Relaxed structures from a DFT study of Sn on Ga's site at the intrinsic stacking fault on (111) in GaP (F-43m)

They can include metastable forms, forms that only their symmetry keeps from distorting, and reference structures, such as a clean host or a free molecule. Many lattices were held, and may come from another functional. Learned potentials proposed many of the starting structures, and made any amorphous part.

A periodic cell with the fault and a point defect at one site (95 Ga, 96 P and 1 Sn atoms, charge +1), relaxed in r2SCAN:
192
Lattice="11.5961 -6.695 0 0 13.3901 0 0 0 25.2799" pbc="T T T"
Ga 5.806 -3.352 -0.002
Ga 9.66 -3.344 -0.002
Ga 3.909 -0.024 0.02
Ga 7.74 -0.003 -0.002
Ga 9.657 3.343 -0.002
Ga 1.934 3.396 0.02
Ga 5.804 3.351 -0.002
Ga 0.001 6.704 -0.002
Ga 3.868 6.704 -0.002
Ga 7.724 6.692 -0.002
Ga 11.555 6.671 0.021
Ga 1.934 10.037 -0.002
P 5.8 -3.348 2.358
P 9.663 -3.346 2.357
P 3.871 -0.003 2.373
P 7.733 -0.001 2.358
P 5.8 3.348 2.357
P 9.663 3.346 2.358
P 1.933 3.354 2.373
P 0.001 6.697 2.359
P 3.866 6.697 2.358
P 7.73 6.695 2.358
P 11.591 6.692 2.373
P 1.933 10.041 2.357
Ga 7.732 -4.465 3.149
Ga 9.665 -1.115 3.15
Ga 7.731 2.23 3.15
Ga 5.798 5.58 3.15
Ga 0 8.928 3.15
Ga 3.867 8.928 3.15
Ga 11.592 -4.46 3.152
Ga 5.807 -1.12 3.156
Ga 3.871 2.234 3.152
Ga 1.934 5.588 3.156
Ga 9.656 5.575 3.156
Ga 1.933 12.269 3.152
P 7.731 -4.464 5.511
P 1.933 -1.116 5.513
P 5.801 -1.117 5.516
P 9.664 -1.115 5.511
P -0.001 2.232 5.513
P 3.866 2.232 5.513
P 7.731 2.231 5.511
P 1.933 5.582 5.516
P 5.798 5.58 5.511
P 9.661 5.578 5.516
P 0 8.927 5.511
P 3.866 8.927 5.511
Ga 9.663 -5.579 6.3
Ga 3.866 -2.232 6.3
Ga 7.734 -2.233 6.301
Ga 1.933 1.116 6.298
Ga 5.799 1.115 6.3
Ga 9.664 1.116 6.299
Ga 0 4.464 6.3
Ga 3.866 4.464 6.3
Ga 7.729 4.462 6.301
Ga 1.933 7.814 6.301
Ga 5.799 7.811 6.299
Ga -0.001 11.158 6.3
P 9.663 -5.579 8.662
P 3.865 -2.232 8.662
P 7.732 -2.232 8.663
P 1.933 1.116 8.661
P 5.798 1.116 8.662
P 9.663 1.116 8.662
P 0 4.464 8.662
P 3.865 4.464 8.662
P 7.73 4.463 8.663
P 1.933 7.812 8.663
P 5.798 7.811 8.662
P 0 11.158 8.662
Ga 5.798 -3.347 9.452
Ga 9.664 -3.348 9.453
Ga 0 0 9.451
Ga 3.865 0 9.452
Ga 7.731 0 9.453
Ga 1.933 3.348 9.452
Ga 5.798 3.347 9.452
Ga 9.663 3.347 9.453
Ga 0 6.695 9.452
Ga 3.866 6.696 9.453
Ga 7.731 6.695 9.452
Ga 1.933 10.043 9.454
P 5.798 -3.348 11.829
P 9.663 -3.347 11.83
P 0 0 11.829
P 3.865 0 11.829
P 7.731 0 11.829
P 1.933 3.348 11.829
P 5.798 3.348 11.829
P 9.664 3.347 11.829
P -0.001 6.695 11.829
P 3.866 6.695 11.829
P 7.73 6.696 11.829
P 1.933 10.042 11.83
Ga 9.663 -5.579 12.619
Ga 3.865 -2.232 12.619
Ga 7.73 -2.231 12.618
Ga 1.932 1.116 12.618
Ga 5.798 1.116 12.618
Ga 9.663 1.116 12.621
Ga 0 4.463 12.619
Ga 3.865 4.463 12.618
Ga 7.732 4.464 12.618
Ga 1.933 7.809 12.618
Ga 5.798 7.811 12.621
Ga 0 11.158 12.619
P 9.662 -5.579 14.998
P 7.728 -2.23 14.997
P 1.933 1.116 14.998
P 5.8 1.116 14.998
P 9.664 1.115 15
P -0.001 4.464 14.998
P 3.867 4.464 14.998
P 7.735 4.465 14.996
P 1.933 7.806 14.997
P 5.798 7.811 15.001
P 0 11.156 14.998
P 3.866 11.157 14.998
Ga 5.798 -3.348 15.784
Ga 9.66 -3.345 15.775
Ga 3.867 -0.001 15.776
Ga 7.732 0 15.784
Ga 1.933 3.349 15.776
Ga 5.803 3.35 15.774
Ga 9.664 3.347 15.784
Ga 0 6.695 15.785
Ga 3.866 6.695 15.784
Ga 7.731 6.695 15.784
Ga 1.933 10.037 15.775
Ga -0.001 13.389 15.775
P 9.651 -3.34 18.145
P 3.872 -0.004 18.15
P 5.811 3.354 18.144
P 11.59 6.691 18.15
P 1.933 10.028 18.145
P 5.798 -3.348 18.155
P 7.732 0 18.154
P 9.664 3.346 18.154
P 1.933 3.354 18.15
P 0 6.695 18.155
P 3.866 6.695 18.155
P 7.73 6.696 18.154
Ga 11.587 -4.458 18.889
Ga 5.805 -1.119 18.94
Ga 9.664 -1.112 18.94
Ga 3.876 2.237 18.888
Ga 7.735 2.229 18.94
Ga 11.593 2.23 18.94
Ga 1.933 5.587 18.94
Ga 5.798 5.583 18.94
Ga 9.657 5.575 18.939
Ga 3.87 8.925 18.94
Ga 7.728 8.924 18.94
Ga 1.933 12.263 18.889
P 11.492 -4.403 21.273
P 5.805 -1.119 21.311
P 9.653 -1.107 21.311
P 7.744 2.237 21.311
P 3.971 2.291 21.272
P 1.933 5.586 21.311
P 5.809 5.588 21.311
P 9.658 5.576 21.311
P -0.001 8.912 21.311
P 3.868 8.913 21.311
P 7.719 8.932 21.311
P 1.933 12.154 21.272
Ga 7.735 -2.233 22.116
Ga 11.589 -2.179 22.124
Sn 1.934 1.116 22.108
Ga 5.849 1.097 22.124
Ga 9.664 1.116 22.114
Ga 11.556 4.43 22.124
Ga 3.874 4.515 22.124
Ga 7.728 4.462 22.116
Ga 1.934 7.815 22.116
Ga 5.799 7.811 22.114
Ga 9.615 7.792 22.124
Ga 3.907 11.125 22.124
P 7.732 -2.231 24.478
P 11.592 -2.226 24.483
P 5.807 1.118 24.483
P 9.665 1.116 24.478
P 3.872 4.469 24.483
P 7.732 4.464 24.478
P 1.934 7.811 24.479
P 5.799 7.811 24.478
P 9.657 7.813 24.483
P -0.001 11.151 24.482
P 3.868 11.151 24.483
P 1.934 1.116 24.604

A periodic cell with the fault and a point defect at one site (95 Ga, 96 P and 1 Sn atoms, charge +1), relaxed in r2SCAN:
192
Lattice="11.5961 -6.695 0 0 13.3901 0 0 0 25.2799" pbc="T T T"
Ga 9.654 -3.293 0
Ga 3.915 -0.017 0
Ga 9.622 3.315 0
Ga 1.941 3.401 0
Ga 7.681 6.678 0
Ga 1.972 10.011 0
P 5.798 -3.347 2.355
P 9.657 -3.341 2.358
P 3.872 0.003 2.359
P 7.731 0 2.355
P 5.798 3.348 2.355
P 9.661 3.341 2.359
P 1.938 3.354 2.359
P 0 6.696 2.355
P 3.866 6.696 2.355
P 7.722 6.698 2.359
P 1.934 10.036 2.359
P -0.001 0.001 2.48
Ga 7.726 -4.46 3.155
Ga 1.974 -1.139 3.177
Ga 5.805 -1.118 3.154
Ga 9.663 -1.107 3.154
Ga 3.87 2.235 3.155
Ga 7.724 2.227 3.154
Ga 0 2.282 3.177
Ga 1.934 5.588 3.154
Ga 5.79 5.576 3.154
Ga 9.621 5.556 3.177
Ga 0 8.922 3.155
Ga 3.871 8.923 3.154
P 7.729 -4.462 5.514
P 1.938 -1.118 5.53
P 5.8 -1.117 5.515
P 9.663 -1.114 5.515
P 0 2.239 5.529
P 3.867 2.233 5.514
P 7.729 2.231 5.514
P 1.933 5.582 5.514
P 5.796 5.579 5.515
P 9.658 5.577 5.529
P 0 8.926 5.514
P 3.867 8.926 5.515
Ga 9.659 -5.575 6.308
Ga 3.873 -2.236 6.313
Ga 7.732 -2.23 6.306
Ga 1.938 1.12 6.308
Ga 5.798 1.114 6.306
Ga 9.662 1.117 6.306
Ga 0 4.474 6.312
Ga 3.864 4.465 6.306
Ga 7.723 4.459 6.312
Ga 1.934 7.812 6.306
Ga 5.798 7.81 6.306
Ga 0 11.153 6.308
P 9.663 -5.578 8.668
P 3.868 -2.233 8.671
P 7.731 -2.231 8.667
P 1.933 1.117 8.667
P 5.798 1.115 8.666
P 9.663 1.116 8.666
P 0 4.467 8.67
P 3.865 4.464 8.666
P 7.728 4.462 8.67
P 1.934 7.812 8.666
P 5.798 7.811 8.667
P 0 11.159 8.668
Ga 5.801 -3.348 9.462
Ga 9.664 -3.346 9.461
Ga 0 0.001 9.459
Ga 3.866 0.001 9.46
Ga 7.731 0 9.46
Ga 1.933 3.349 9.46
Ga 5.796 3.347 9.461
Ga 9.663 3.347 9.46
Ga 0 6.698 9.461
Ga 3.866 6.696 9.46
Ga 7.73 6.695 9.461
Ga 1.933 10.043 9.46
P 5.799 -3.348 11.836
P 9.664 -3.347 11.834
P 0 0.001 11.833
P 3.866 0 11.834
P 7.731 0 11.834
P 1.933 3.348 11.834
P 5.797 3.347 11.835
P 9.664 3.348 11.834
P 0 6.697 11.835
P 3.866 6.696 11.834
P 7.731 6.695 11.835
P 1.933 10.043 11.834
Ga 9.663 -5.579 12.626
Ga 3.865 -2.231 12.626
Ga 7.731 -2.231 12.628
Ga 1.933 1.117 12.626
Ga 5.798 1.115 12.627
Ga 9.663 1.116 12.627
Ga 0 4.464 12.625
Ga 3.865 4.464 12.627
Ga 7.731 4.463 12.625
Ga 1.933 7.812 12.627
Ga 5.798 7.81 12.628
Ga 0 11.159 12.626
P 9.664 -5.578 15.003
P 3.865 -2.231 15.002
P 7.731 -2.23 15.004
P 1.933 1.117 15.002
P 5.799 1.117 15.003
P 9.663 1.116 15.003
P 0 4.463 15.001
P 3.866 4.465 15.003
P 7.731 4.464 15.002
P 1.933 7.811 15.003
P 5.798 7.812 15.004
P 0 11.159 15.002
Ga 5.798 -3.346 15.787
Ga 9.664 -3.346 15.787
Ga 0.001 0.001 15.786
Ga 3.866 0.001 15.786
Ga 7.731 0.001 15.789
Ga 1.933 3.349 15.786
Ga 5.799 3.349 15.786
Ga 9.664 3.348 15.786
Ga 0 6.695 15.786
Ga 3.866 6.696 15.789
Ga 7.731 6.696 15.787
Ga 1.933 10.043 15.786
P 5.795 -3.345 18.155
P 9.662 -3.346 18.155
P 0 0.001 18.156
P 3.867 0.001 18.154
P 7.731 0 18.157
P 1.934 3.349 18.154
P 5.801 3.35 18.154
P 9.663 3.347 18.154
P 0 6.692 18.154
P 3.866 6.696 18.157
P 7.729 6.696 18.155
P 1.933 10.042 18.155
Ga 7.727 -4.461 18.93
Ga 1.934 -1.116 18.93
Ga 5.798 -1.115 18.939
Ga 9.663 -1.115 18.938
Ga 0 2.234 18.93
Ga 3.869 2.234 18.929
Ga 7.731 2.231 18.938
Ga 1.934 5.58 18.938
Ga 5.798 5.58 18.939
Ga 9.662 5.579 18.93
Ga 0 8.923 18.929
Ga 3.865 8.927 18.939
P 7.718 -4.455 21.301
P 1.938 -1.119 21.306
P 5.798 -1.115 21.31
P 9.663 -1.115 21.31
P 0 2.24 21.306
P 3.878 2.239 21.3
P 7.731 2.231 21.31
P 1.934 5.58 21.31
P 5.797 5.58 21.31
P 9.656 5.576 21.306
P 0 8.913 21.3
P 3.865 8.927 21.31
Ga 9.654 -5.573 22.046
Ga 1.942 1.122 22.045
Ga -0.001 11.148 22.045
Ga 3.871 -2.234 22.096
Ga 7.731 -2.226 22.096
Ga 5.801 1.114 22.096
Ga 9.66 1.115 22.096
Ga 0 4.473 22.096
Ga 3.865 4.468 22.096
Ga 7.724 4.46 22.096
Ga 1.937 7.81 22.096
Ga 5.795 7.809 22.096
P 9.559 -5.518 24.43
P 2.037 1.178 24.428
P 11.595 4.344 24.428
P 3.87 -2.234 24.468
P 7.719 -2.222 24.467
P 5.81 1.122 24.467
P 9.661 1.103 24.467
P -0.001 4.471 24.467
P 3.876 4.474 24.467
P 7.725 4.461 24.467
P 1.934 7.799 24.467
P 5.785 7.817 24.467
Ga 5.801 -3.348 25.273
Sn 0 0.001 25.265
Ga 7.73 0.002 25.271
Ga 5.795 3.346 25.272
Ga 0 6.701 25.273
Ga 3.865 6.697 25.271
